Relaxed point defects in Hf2ZrN4 (Cmcm)

Each is one defect in a periodic cell, named by the atoms that it adds and removes. Nearby atoms may have rearranged, and its site needn't be the most stable one. Unless it was free, the lattice is the bulk crystal's, which may come from another functional.

One interstitial N atom (Hf28N57Zr14, charge +2, atomic moments summing to 0.8 μB), loosely relaxed in r2SCAN:
99
Lattice="0 -10.3618 0 0 0 10.4246 -10.867 -5.1809 0" pbc="T T T"
N -0.038 -10.339 0
N -7.779 -5.17 0.044
N -9.322 -10.309 0.089
N -4.684 -5.197 0.051
Hf -4.675 -11.739 0.715
Hf -0.011 -6.556 0.733
Hf -9.43 -6.452 0.71
Hf -3.098 -6.536 0.747
Hf -7.77 -11.707 0.76
Hf -6.153 -6.577 0.845
Hf -1.602 -1.363 0.75
N -9.335 -13.155 1.244
N -4.589 -7.985 1.224
N -1.544 -7.986 1.236
N -3.124 -2.811 1.24
N -0.07 -2.796 1.233
N -6.223 -13.147 1.254
N -7.985 -7.935 1.288
N -7.231 -7.815 2.427
Zr -3.039 -9.157 2.528
Zr -10.852 -14.339 2.593
N -4.53 -10.773 2.618
N -7.773 -10.678 2.625
N -1.542 -10.651 2.603
Zr -9.438 -9.277 2.559
N -9.315 -5.477 2.594
N -3.118 -5.472 2.615
N -0.058 -5.5 2.607
N -6.199 -5.402 2.628
Zr -7.763 -3.979 2.575
Zr -4.665 -3.958 2.587
Zr -1.608 -3.975 2.584
Zr -6.032 -9.482 2.979
N -7.847 -7.881 3.694
N -1.554 -7.997 3.948
N -0.027 -2.808 3.949
N -9.318 -13.175 3.957
N -6.201 -13.171 3.98
N -4.639 -7.997 4.001
N -3.102 -2.83 3.971
Hf -10.865 -11.752 4.472
Hf -7.774 -11.776 4.451
Hf -4.612 -11.815 4.525
Hf -3.079 -6.572 4.452
Hf -9.382 -6.497 4.451
Hf -6.141 -6.486 4.469
Hf -1.563 -1.38 4.454
N -6.193 -10.309 5.056
N -9.31 -10.367 5.186
N -0.002 -0.016 5.215
N -3.094 -10.422 5.315
N -7.761 -5.213 5.251
N -4.665 -5.223 5.263
N -1.554 -5.225 5.271
Hf -9.308 -14.203 5.984
Hf -7.763 -9.056 6.035
Hf -10.864 -9.017 5.951
Hf -4.627 -9.007 5.994
Hf -1.555 -9.019 5.978
Hf -3.084 -3.864 5.998
Hf -6.216 -3.824 6.006
N -9.267 -7.604 6.4
N -6.238 -7.593 6.43
N -10.854 -12.763 6.454
N -7.757 -12.749 6.467
N -3.094 -7.591 6.463
N -4.661 -2.407 6.488
N -1.538 -2.412 6.457
Zr -9.341 -11.589 7.782
Zr -3.098 -11.54 7.777
N -10.844 -10.081 7.818
N -7.766 -10.075 7.806
N -4.686 -10.091 7.821
N -1.53 -10.081 7.819
Zr -7.764 -6.372 7.794
Zr -4.659 -6.379 7.811
Zr -1.557 -6.36 7.802
N -9.323 -4.904 7.822
N -6.214 -4.905 7.842
N -3.127 -4.905 7.831
Zr -0.009 -1.203 7.804
Zr -6.188 -11.603 7.919
N -7.775 -12.751 9.182
N -10.862 -12.732 9.154
N -9.314 -7.565 9.173
N -6.239 -7.566 9.208
N -3.108 -7.558 9.151
N -4.674 -2.404 9.18
N -1.578 -2.384 9.155
Hf -7.773 -9.012 9.606
Hf -1.577 -8.987 9.647
Hf -9.32 -14.144 9.657
Hf -4.669 -8.984 9.686
Hf -6.234 -3.865 9.713
Hf -3.122 -3.809 9.665
Hf -0.028 -3.808 9.675
N -6.23 -10.397 10.348
N -3.117 -10.35 10.421
N -1.56 -5.183 10.404

One interstitial Hf atom (Hf29N56Zr14, charge +4), loosely relaxed in r2SCAN:
99
Lattice="0 -10.3618 0 0 0 10.4246 -10.867 -5.1809 0" pbc="T T T"
N -9.316 -10.351 0.005
N -6.21 -10.35 0.002
N -1.553 -5.183 0.007
Hf -9.466 -6.577 0.426
Hf -6.057 -6.573 0.429
Hf -10.859 -11.729 0.734
Hf -7.759 -11.66 0.705
Hf -4.661 -11.726 0.734
Hf -3.061 -6.55 0.767
Hf -1.592 -1.375 0.77
N -9.304 -13.147 1.246
N -6.228 -13.146 1.243
N -7.766 -7.964 1.16
N -4.651 -7.977 1.228
N -0.012 -2.795 1.228
N -1.538 -7.987 1.255
N -3.129 -2.801 1.253
Zr -7.764 -14.026 2.607
N -7.763 -10.656 2.604
N -4.644 -10.67 2.603
N -1.538 -10.636 2.603
Zr -9.394 -9.258 2.613
Zr -6.13 -9.253 2.611
Zr -3.084 -9.165 2.608
Zr -0.023 -9.129 2.606
Hf -7.765 -6.596 2.607
N -3.128 -5.456 2.604
N -0.019 -5.488 2.603
N -9.299 -5.405 2.601
N -6.23 -5.408 2.6
Zr -4.637 -3.951 2.607
Zr -1.576 -3.992 2.607
N -9.304 -13.139 3.966
N -6.223 -13.138 3.967
N -4.651 -7.971 3.984
N -1.538 -7.981 3.955
N -3.125 -2.796 3.958
N -0.009 -2.789 3.985
N -7.763 -7.96 4.056
Hf -3.063 -6.546 4.444
Hf -1.59 -1.369 4.438
Hf -10.86 -11.726 4.476
Hf -7.76 -11.656 4.503
Hf -4.66 -11.723 4.475
Hf -9.464 -6.57 4.788
Hf -6.058 -6.569 4.784
N -3.102 -10.365 5.211
N -9.315 -10.344 5.194
N -6.208 -10.345 5.2
N -1.553 -5.181 5.2
N -0.027 -10.368 5.27
N -7.761 -5.239 5.332
N -4.628 -5.188 5.269
Hf -9.305 -14.149 5.984
Hf -7.761 -9.029 6.034
Hf -4.609 -9.042 5.99
Hf -1.549 -8.993 5.98
Hf -0.047 -3.862 5.99
Hf -6.219 -3.786 5.983
Hf -3.107 -3.808 5.982
N -10.857 -12.745 6.462
N -7.76 -12.745 6.47
N -9.333 -7.623 6.521
N -6.187 -7.619 6.52
N -3.089 -7.568 6.464
N -4.663 -2.384 6.464
N -1.562 -2.389 6.464
Zr -9.319 -11.573 7.818
Zr -6.199 -11.572 7.816
Zr -3.106 -11.566 7.813
N -10.862 -10.099 7.817
N -7.762 -10.103 7.819
N -4.663 -10.095 7.817
N -1.572 -10.067 7.818
Zr -4.596 -6.354 7.813
Zr -1.547 -6.393 7.813
Zr -7.757 -6.272 7.819
N -9.344 -4.875 7.817
N -6.178 -4.874 7.817
N -3.079 -4.886 7.817
Zr -0.054 -1.174 7.813
N -9.335 -7.621 9.113
N -6.189 -7.616 9.113
N -10.857 -12.743 9.169
N -7.761 -12.744 9.164
N -3.09 -7.563 9.167
N -4.664 -2.382 9.168
N -1.563 -2.384 9.168
Hf -9.307 -14.147 9.649
Hf -7.762 -9.023 9.598
Hf -4.61 -9.037 9.643
Hf -0.049 -3.86 9.642
Hf -6.221 -3.783 9.649
Hf -3.109 -3.806 9.65
Hf -1.55 -8.991 9.653
N -7.762 -5.245 10.289
N -3.105 -10.366 10.421
N -0.028 -10.369 10.367
N -4.627 -5.189 10.366

One interstitial Zr atom (Hf28N56Zr15, charge +4), loosely relaxed in r2SCAN:
99
Lattice="0 -10.3618 0 0 0 10.4246 -10.867 -5.1809 0" pbc="T T T"
N -1.553 -5.182 0.008
Hf -9.464 -6.583 0.422
Hf -6.059 -6.58 0.426
Hf -10.859 -11.727 0.732
Hf -7.759 -11.66 0.7
Hf -4.661 -11.724 0.732
Hf -3.063 -6.549 0.768
Hf -1.59 -1.374 0.771
N -9.306 -13.141 1.244
N -6.227 -13.141 1.241
N -7.765 -7.984 1.154
N -4.654 -7.978 1.229
N -0.01 -2.795 1.229
N -1.539 -7.985 1.254
N -3.128 -2.8 1.252
Zr -7.764 -14.01 2.607
N -7.762 -10.664 2.604
N -4.647 -10.67 2.603
N -1.538 -10.634 2.603
Zr -9.387 -9.258 2.613
Zr -6.136 -9.253 2.612
Zr -3.088 -9.167 2.608
Zr -0.03 -9.118 2.607
Zr -7.766 -6.578 2.607
N -3.127 -5.454 2.604
N -0.016 -5.488 2.603
N -9.309 -5.379 2.601
N -6.221 -5.383 2.6
Zr -1.57 -3.993 2.607
Zr -4.631 -3.94 2.607
N -9.305 -13.133 3.968
N -6.222 -13.133 3.97
N -4.653 -7.971 3.983
N -1.539 -7.979 3.957
N -3.124 -2.794 3.959
N -0.006 -2.788 3.984
N -7.763 -7.979 4.063
Hf -3.065 -6.545 4.443
Hf -1.588 -1.368 4.437
Hf -10.86 -11.724 4.478
Hf -7.76 -11.656 4.508
Hf -4.66 -11.72 4.477
Hf -9.462 -6.576 4.791
Hf -6.06 -6.574 4.787
N -3.101 -10.363 5.21
N -9.316 -10.346 5.2
N -6.207 -10.347 5.206
N -1.553 -5.179 5.199
N -0.026 -10.373 5.276
N -7.762 -5.242 5.321
N -4.629 -5.192 5.275
Hf -9.305 -14.15 5.982
Hf -7.76 -9.033 6.036
Hf -4.607 -9.043 5.992
Hf -1.549 -8.993 5.979
Hf -0.048 -3.863 5.993
Hf -6.218 -3.787 5.982
Hf -3.108 -3.807 5.982
N -10.857 -12.746 6.463
N -7.76 -12.749 6.471
N -9.333 -7.623 6.523
N -6.187 -7.62 6.522
N -3.089 -7.568 6.464
N -4.663 -2.386 6.464
N -1.562 -2.389 6.464
Zr -9.32 -11.576 7.819
Zr -6.198 -11.574 7.817
Zr -3.104 -11.567 7.813
N -10.863 -10.1 7.817
N -7.763 -10.109 7.818
N -4.662 -10.097 7.817
N -1.574 -10.066 7.818
Zr -4.597 -6.351 7.813
Zr -1.548 -6.394 7.813
Zr -7.757 -6.276 7.82
N -9.339 -4.876 7.817
N -6.182 -4.875 7.817
N -3.078 -4.885 7.817
Zr -0.053 -1.17 7.813
N -9.335 -7.622 9.11
N -6.189 -7.618 9.111
N -10.857 -12.745 9.169
N -7.761 -12.748 9.164
N -3.09 -7.563 9.167
N -4.664 -2.384 9.168
N -1.564 -2.384 9.168
Hf -7.762 -9.027 9.596
Hf -4.608 -9.039 9.64
Hf -0.05 -3.861 9.639
Hf -3.11 -3.805 9.65
Hf -9.308 -14.149 9.651
Hf -1.55 -8.99 9.653
Hf -6.221 -3.785 9.651
N -7.762 -5.248 10.3
N -9.318 -10.354 10.422
N -6.209 -10.354 10.418
N -3.104 -10.365 10.422
N -0.027 -10.373 10.36
N -4.629 -5.194 10.36

N in place of one Hf atom (Hf27N57Zr14, charge -1), loosely relaxed in r2SCAN:
98
Lattice="0 -10.3618 0 0 0 10.4246 -10.867 -5.1809 0" pbc="T T T"
N -6.204 -10.33 0.046
N -4.665 -5.163 0.022
N -10.866 -15.511 0.051
Hf -7.918 -11.715 0.745
Hf -4.732 -11.721 0.733
Hf -9.29 -6.511 0.702
Hf -6.136 -6.538 0.734
Hf -2.952 -6.539 0.743
Hf -1.576 -1.334 0.703
N -9.16 -13.32 1.29
N -6.196 -13.18 1.257
N -1.711 -8.145 1.291
N -7.776 -7.971 1.26
N -4.674 -7.996 1.253
N -0.008 -2.878 1.265
N -3.094 -2.792 1.26
N -0.004 -6.265 1.51
Zr 0.001 -9.093 2.473
N -0.003 -5.638 2.473
N -4.674 -10.675 2.601
N -1.538 -10.678 2.608
N -7.851 -10.616 2.595
Zr -6.161 -9.185 2.564
Zr -3.077 -9.177 2.63
Zr -9.194 -8.976 2.596
N -9.329 -5.497 2.607
N -6.194 -5.489 2.599
N -3.016 -5.433 2.589
Zr -7.793 -3.99 2.625
Zr -4.706 -3.996 2.573
Zr -1.679 -3.787 2.613
N -7.783 -7.953 3.949
N -3.086 -2.768 3.95
N -9.342 -13.136 3.968
N -6.213 -13.145 3.953
N -4.654 -7.963 3.955
N -1.526 -7.958 3.967
N 0 -2.799 3.961
Hf -7.773 -11.704 4.447
Hf -4.676 -11.715 4.448
Hf -6.187 -6.538 4.441
Hf -3.083 -6.522 4.44
Hf -9.33 -6.495 4.47
Hf -1.53 -1.303 4.479
Hf -10.865 -11.847 4.676
N -9.328 -10.37 5.21
N -6.212 -10.346 5.178
N -3.097 -10.343 5.198
N -7.768 -5.167 5.202
N -4.652 -5.165 5.17
N -1.536 -5.18 5.199
N -10.863 -5.198 5.286
Hf -0.001 -3.817 5.948
Hf -9.285 -14.216 6.039
Hf -7.776 -8.98 5.979
Hf -4.669 -8.983 5.965
Hf -1.584 -9.026 6.045
Hf -6.2 -3.81 5.959
Hf -3.095 -3.797 5.975
N -4.648 -2.384 6.449
N -10.862 -12.764 6.488
N -7.748 -12.749 6.46
N -9.313 -7.58 6.474
N -6.216 -7.566 6.451
N -3.112 -7.565 6.461
N -1.549 -2.399 6.473
Zr -6.191 -11.562 7.809
N -10.861 -10.077 7.82
N -7.724 -10.061 7.799
N -4.662 -10.061 7.809
N -1.549 -10.084 7.842
Zr -10.862 -6.438 7.838
Zr -4.669 -6.378 7.818
N -9.319 -4.902 7.841
N -6.205 -4.881 7.807
N -3.144 -4.877 7.793
Zr -9.301 -11.526 7.881
Zr -3.09 -11.535 7.866
Zr -7.77 -6.352 7.862
Zr -1.557 -6.333 7.901
N 0 -7.64 9.073
N -7.773 -12.73 9.179
N -9.322 -7.552 9.174
N -3.093 -7.554 9.178
N -6.166 -7.546 9.163
N -4.704 -2.368 9.165
N -1.547 -2.373 9.175
Hf -7.754 -8.986 9.648
Hf -3.119 -3.81 9.645
Hf -9.359 -14.105 9.694
Hf -4.634 -8.998 9.687
Hf -1.511 -8.926 9.694
Hf -6.238 -3.818 9.687
Hf -0.002 -3.979 9.765
N -9.206 -10.323 10.303
N -1.664 -5.165 10.26
N -3.113 -10.415 10.363
N -7.759 -5.234 10.361

N in place of one Zr atom (Hf28N57Zr13, charge +1), loosely relaxed in r2SCAN:
98
Lattice="0 -10.3618 0 0 0 10.4246 -10.867 -5.1809 0" pbc="T T T"
N -6.177 -10.312 0.014
N -4.697 -5.128 0.022
Hf -9.316 -6.652 0.492
Hf -1.551 -1.473 0.498
Hf -7.754 -11.664 0.719
Hf -3.112 -6.482 0.717
Hf -4.628 -11.693 0.778
Hf -6.236 -6.507 0.776
Hf -10.866 -11.857 0.873
N -9.193 -13.104 1.189
N -7.794 -7.941 1.242
N -1.682 -7.923 1.189
N -3.084 -2.761 1.246
N -0.003 -2.762 1.226
N -6.221 -13.124 1.271
N -4.659 -7.944 1.27
N -7.743 -10.607 2.601
N -4.538 -10.59 2.603
N -1.179 -10.545 2.606
Zr -6.159 -9.167 2.603
Zr -9.299 -9.126 2.598
Zr -3.054 -8.948 2.596
N -9.699 -5.362 2.599
N -6.345 -5.408 2.602
N -3.133 -5.428 2.601
N -0.003 -5.446 2.602
Zr -4.721 -3.991 2.604
Zr -1.58 -3.95 2.599
Zr -7.828 -3.77 2.596
N -0.006 -0.039 2.602
N -6.217 -13.121 3.932
N -4.661 -7.944 3.934
N -9.191 -13.104 4.014
N -7.793 -7.94 3.959
N -1.683 -7.923 4.014
N -3.081 -2.76 3.957
N -0.003 -2.763 3.974
Hf 0 -6.676 4.328
Hf -4.628 -11.694 4.427
Hf -6.236 -6.509 4.429
Hf -7.753 -11.669 4.481
Hf -3.115 -6.487 4.482
Hf -9.318 -6.657 4.709
Hf -1.549 -1.476 4.706
N -9.313 -10.362 5.221
N -3.083 -10.373 5.224
N -6.177 -10.312 5.188
N -7.79 -5.196 5.228
N -1.559 -5.18 5.215
N -4.695 -5.125 5.175
N -0.003 -0.093 5.421
Hf -9.319 -14.167 5.937
Hf -1.555 -8.985 5.939
Hf -7.724 -9.014 5.992
Hf -4.646 -8.97 5.96
Hf -0.004 -3.959 5.97
Hf -6.228 -3.785 5.964
Hf -3.148 -3.83 5.992
N 0 -7.573 6.436
N -7.739 -12.717 6.48
N -9.296 -7.604 6.496
N -6.195 -7.551 6.453
N -3.128 -7.535 6.48
N -4.669 -2.372 6.452
N -1.568 -2.423 6.494
Zr -9.297 -11.587 7.81
Zr -6.21 -11.567 7.814
Zr -3.127 -11.51 7.809
N -7.753 -10.073 7.813
N -4.658 -10.051 7.813
N -1.596 -10.041 7.814
Zr -4.653 -6.392 7.815
Zr -1.566 -6.406 7.812
Zr -10.865 -6.277 7.814
Zr -7.736 -6.328 7.809
N -9.27 -4.86 7.813
N -6.203 -4.87 7.813
N -3.114 -4.892 7.812
N -0.001 -4.927 7.812
N -7.739 -12.714 9.145
N -9.295 -7.601 9.129
N -3.128 -7.533 9.145
N -1.571 -2.42 9.134
N 0 -7.567 9.19
N -6.195 -7.549 9.174
N -4.67 -2.368 9.175
Hf -7.723 -9.011 9.633
Hf -3.149 -3.828 9.632
Hf -9.32 -14.165 9.687
Hf -4.647 -8.97 9.668
Hf -1.556 -8.984 9.686
Hf -0.004 -3.959 9.655
Hf -6.227 -3.786 9.663
N -0.004 -0.091 10.208
N -9.313 -10.357 10.411
N -3.082 -10.364 10.418
N -7.79 -5.189 10.409
N -1.56 -5.176 10.412

N in place of one Zr atom (Hf28N57Zr13, charge -1), loosely relaxed in r2SCAN:
98
Lattice="0 -10.3618 0 0 0 10.4246 -10.867 -5.1809 0" pbc="T T T"
N -3.077 -10.36 0.007
N -6.176 -10.326 0.003
N -4.697 -5.144 0.005
Hf -9.335 -6.61 0.615
Hf -1.533 -1.43 0.62
Hf -7.739 -11.692 0.736
Hf -3.13 -6.51 0.737
Hf -4.625 -11.704 0.769
Hf -6.242 -6.519 0.769
Hf -0.001 -6.668 0.851
N -9.205 -13.106 1.181
N -7.792 -7.95 1.244
N -1.671 -7.922 1.182
N -3.085 -2.77 1.244
N -0.004 -2.84 1.209
N -6.202 -13.125 1.254
N -4.677 -7.945 1.252
N -1.168 -10.655 2.566
N -7.726 -10.606 2.599
N -4.529 -10.603 2.599
Zr -6.102 -9.165 2.6
Zr -9.294 -9.144 2.601
Zr -2.888 -9.056 2.612
N -9.709 -5.478 2.56
N -0.003 -5.466 2.598
N -6.351 -5.419 2.599
N -3.149 -5.425 2.598
Zr -4.776 -3.983 2.603
Zr -1.586 -3.965 2.605
Zr -7.99 -3.871 2.611
N 0 -10.029 2.763
N -6.201 -13.116 3.948
N -4.675 -7.939 3.948
N -9.196 -13.099 4.03
N -7.791 -7.94 3.957
N -1.678 -7.916 4.03
N -3.084 -2.757 3.959
N -0.002 -2.801 3.979
Hf 0 -6.669 4.34
Hf -4.625 -11.698 4.429
Hf -6.24 -6.516 4.429
Hf -7.736 -11.683 4.462
Hf -3.131 -6.501 4.462
Hf -9.33 -6.606 4.597
Hf -1.535 -1.422 4.592
N -9.309 -10.358 5.208
N -6.175 -10.316 5.192
N -3.077 -10.346 5.188
N -7.796 -5.172 5.197
N -1.564 -5.175 5.202
N -4.699 -5.129 5.178
N -0.004 -0.086 5.443
Hf -9.321 -14.166 5.952
Hf -7.746 -9 5.971
Hf -4.653 -8.969 5.956
Hf -1.551 -8.982 5.953
Hf -0.004 -3.918 5.952
Hf -6.22 -3.788 5.958
Hf -3.125 -3.815 5.971
N -0.001 -7.564 6.442
N -7.734 -12.716 6.482
N -9.299 -7.583 6.465
N -6.208 -7.548 6.456
N -3.135 -7.532 6.482
N -4.657 -2.368 6.455
N -1.568 -2.403 6.464
Zr -9.296 -11.566 7.82
Zr -6.205 -11.559 7.815
Zr -3.112 -11.537 7.82
N -7.751 -10.065 7.809
N -4.65 -10.057 7.812
N -1.604 -10.042 7.815
Zr -7.751 -6.355 7.818
Zr -4.657 -6.385 7.817
Zr -1.568 -6.386 7.822
Zr -10.865 -6.293 7.814
N -9.265 -4.861 7.814
N -6.213 -4.874 7.811
N -3.117 -4.885 7.808
N -0.001 -4.921 7.805
N -7.735 -12.72 9.149
N -9.305 -7.59 9.147
N -1.563 -2.41 9.148
N -6.208 -7.553 9.17
N 0.001 -7.568 9.188
N -3.132 -7.54 9.15
N -4.659 -2.371 9.172
Hf -3.122 -3.824 9.65
Hf -9.321 -14.175 9.68
Hf -7.751 -9.006 9.652
Hf -4.657 -8.975 9.672
Hf -1.554 -8.994 9.681
Hf -0.004 -3.911 9.666
Hf -6.218 -3.794 9.666
N -0.003 -0.092 10.201
N -9.307 -10.372 10.394
N -7.795 -5.185 10.419
N -1.568 -5.193 10.393

N in place of one Zr atom (Hf28N57Zr13, charge -3), loosely relaxed in r2SCAN:
98
Lattice="0 -10.3618 0 0 0 10.4246 -10.867 -5.1809 0" pbc="T T T"
N -3.087 -10.351 0.012
N -4.648 -5.205 0.003
Hf -10.862 -11.566 0.705
Hf -7.735 -11.696 0.789
Hf -4.637 -11.743 0.787
Hf -6.22 -6.557 0.785
Hf -9.331 -6.527 0.756
Hf -3.111 -6.53 0.794
Hf -1.531 -1.351 0.755
N -10.865 -7.978 1.214
N -7.747 -7.988 1.245
N -3.116 -2.808 1.245
N -9.574 -13.26 1.261
N -6.229 -13.129 1.261
N -1.317 -8.051 1.256
N -4.639 -7.948 1.259
N 0 -7.997 2.013
N -1.634 -10.867 2.623
N -7.746 -10.629 2.608
N -4.636 -10.643 2.618
N -10.865 -10.52 2.57
Zr -9.282 -9.096 2.628
N -9.22 -5.685 2.622
N -6.232 -5.463 2.62
N -3.123 -5.448 2.61
Zr -1.59 -3.919 2.633
Zr -2.849 -9.301 2.692
Zr -6.115 -9.15 2.661
Zr -8.015 -4.108 2.702
Zr -4.755 -3.973 2.657
N -9.144 -13.149 4.047
N -6.15 -13.126 4.009
N -7.759 -7.983 3.991
N -1.731 -7.969 4.048
N -4.73 -7.944 4.012
N -3.114 -2.801 3.991
N -0.001 -2.799 3.976
Hf -0.002 -6.807 4.098
Hf -7.729 -11.706 4.468
Hf -4.636 -11.71 4.471
Hf -9.336 -6.54 4.498
Hf -6.233 -6.524 4.473
Hf -3.141 -6.528 4.464
Hf -1.533 -1.361 4.502
N -9.289 -10.369 5.177
N -6.173 -10.33 5.22
N -3.092 -10.324 5.18
N -4.699 -5.151 5.225
N -1.584 -5.188 5.175
N -7.781 -5.142 5.184
N -0.002 -0.081 5.413
Hf -0.003 -3.937 5.882
Hf -9.321 -14.154 5.952
Hf -7.785 -8.988 5.963
Hf -4.675 -8.969 5.987
Hf -1.554 -8.972 5.952
Hf -6.198 -3.787 5.989
Hf -3.088 -3.813 5.965
N -0.002 -7.554 6.374
N -7.733 -12.718 6.519
N -9.304 -7.597 6.477
N -6.229 -7.546 6.501
N -3.134 -7.539 6.519
N -4.638 -2.367 6.497
N -1.562 -2.42 6.478
Zr -3.096 -11.583 7.838
Zr -9.306 -11.549 7.801
N -10.865 -10.083 7.786
N -7.747 -10.078 7.825
N -4.651 -10.062 7.841
N -1.597 -10.063 7.804
Zr -7.764 -6.394 7.843
Zr -1.554 -6.372 7.805
Zr -10.864 -6.335 7.758
N -9.271 -4.88 7.805
N -6.207 -4.879 7.841
N -3.114 -4.899 7.826
Zr -6.196 -11.545 7.869
Zr -4.664 -6.369 7.864
N -10.864 -12.726 9.112
N -9.287 -7.575 9.137
N -1.574 -2.394 9.139
N -7.789 -12.759 9.236
N -6.185 -7.556 9.196
N -3.074 -7.578 9.235
N -4.671 -2.376 9.196
Hf -9.337 -14.2 9.622
Hf -1.526 -9.026 9.621
Hf -0.001 -3.776 9.609
Hf -7.765 -9.002 9.676
Hf -4.641 -9.002 9.706
Hf -6.226 -3.822 9.704
Hf -3.105 -3.827 9.678
N -0.001 -0.089 10.23
N -6.216 -10.389 10.419
N -9.284 -10.329 10.365
N -7.776 -5.179 10.413
N -1.577 -5.149 10.365

N in place of one Zr atom (Hf28N57Zr13, charge -2, atomic moments summing to 0.7 μB), loosely relaxed in r2SCAN:
98
Lattice="0 -10.3618 0 0 0 10.4246 -10.867 -5.1809 0" pbc="T T T"
N -6.217 -10.389 0.003
N -3.082 -10.35 0.005
N -7.781 -5.167 0.002
N -4.645 -5.209 0.009
Hf -10.865 -11.535 0.617
Hf -7.692 -11.677 0.785
Hf -4.618 -11.741 0.799
Hf -6.243 -6.559 0.796
Hf -9.338 -6.523 0.775
Hf -3.161 -6.509 0.791
Hf -1.526 -1.347 0.774
N -10.865 -7.984 1.208
N -7.754 -7.99 1.246
N -3.11 -2.809 1.245
N -9.648 -13.288 1.279
N -6.224 -13.125 1.265
N -1.25 -8.08 1.274
N -4.644 -7.943 1.265
N -0.006 -8.046 2.016
N 0.001 -5.38 2.542
N -1.634 -10.856 2.625
N -7.749 -10.63 2.607
N -4.64 -10.639 2.622
Zr -9.292 -9.115 2.635
N -9.222 -5.677 2.627
N -6.23 -5.46 2.624
N -3.12 -5.448 2.609
Zr -1.584 -3.937 2.637
Zr -2.866 -9.304 2.732
Zr -6.127 -9.147 2.673
Zr -8.001 -4.116 2.733
Zr -4.747 -3.972 2.671
N -6.154 -13.128 4.011
N -7.76 -7.983 3.993
N -4.723 -7.947 4.015
N -3.111 -2.8 3.992
N -0.002 -2.808 3.971
N -9.146 -13.147 4.051
N -1.728 -7.965 4.053
Hf -0.001 -6.798 4.12
Hf -7.733 -11.706 4.473
Hf -4.638 -11.709 4.476
Hf -9.338 -6.541 4.494
Hf -6.23 -6.526 4.476
Hf -3.135 -6.524 4.47
Hf -1.531 -1.36 4.495
N -9.296 -10.371 5.171
N -6.176 -10.336 5.224
N -3.093 -10.318 5.169
N -4.695 -5.154 5.225
N -1.575 -5.189 5.169
N -7.777 -5.143 5.183
N -0.002 -0.084 5.422
Hf -9.317 -14.156 5.943
Hf -1.554 -8.972 5.946
Hf -0.002 -3.936 5.882
Hf -7.785 -8.997 5.959
Hf -4.678 -8.972 5.985
Hf -6.193 -3.793 5.99
Hf -3.085 -3.817 5.961
N 0.001 -7.555 6.373
N -7.729 -12.721 6.521
N -9.302 -7.598 6.469
N -6.231 -7.549 6.501
N -3.138 -7.541 6.523
N -4.634 -2.368 6.496
N -1.562 -2.418 6.47
Zr -10.864 -6.317 7.724
Zr -3.103 -11.571 7.827
Zr -9.308 -11.549 7.787
N -10.864 -10.079 7.789
N -7.75 -10.078 7.829
N -4.654 -10.062 7.846
N -1.597 -10.059 7.804
Zr -7.755 -6.388 7.825
Zr -1.55 -6.371 7.79
N -9.268 -4.877 7.806
N -6.206 -4.879 7.849
N -3.111 -4.898 7.83
Zr -6.201 -11.543 7.86
Zr -4.657 -6.366 7.862
N -10.863 -12.718 9.104
N -9.283 -7.574 9.136
N -1.579 -2.396 9.136
N -7.797 -12.758 9.246
N -6.191 -7.557 9.2
N -3.067 -7.577 9.244
N -4.667 -2.378 9.198
Hf -9.343 -14.211 9.617
Hf -1.524 -9.033 9.62
Hf 0.001 -3.721 9.578
Hf -7.759 -8.981 9.661
Hf -4.633 -8.998 9.708
Hf -6.233 -3.815 9.709
Hf -3.109 -3.807 9.665
N -0.001 -0.091 10.227
N -9.292 -10.345 10.365
N -1.568 -5.164 10.364
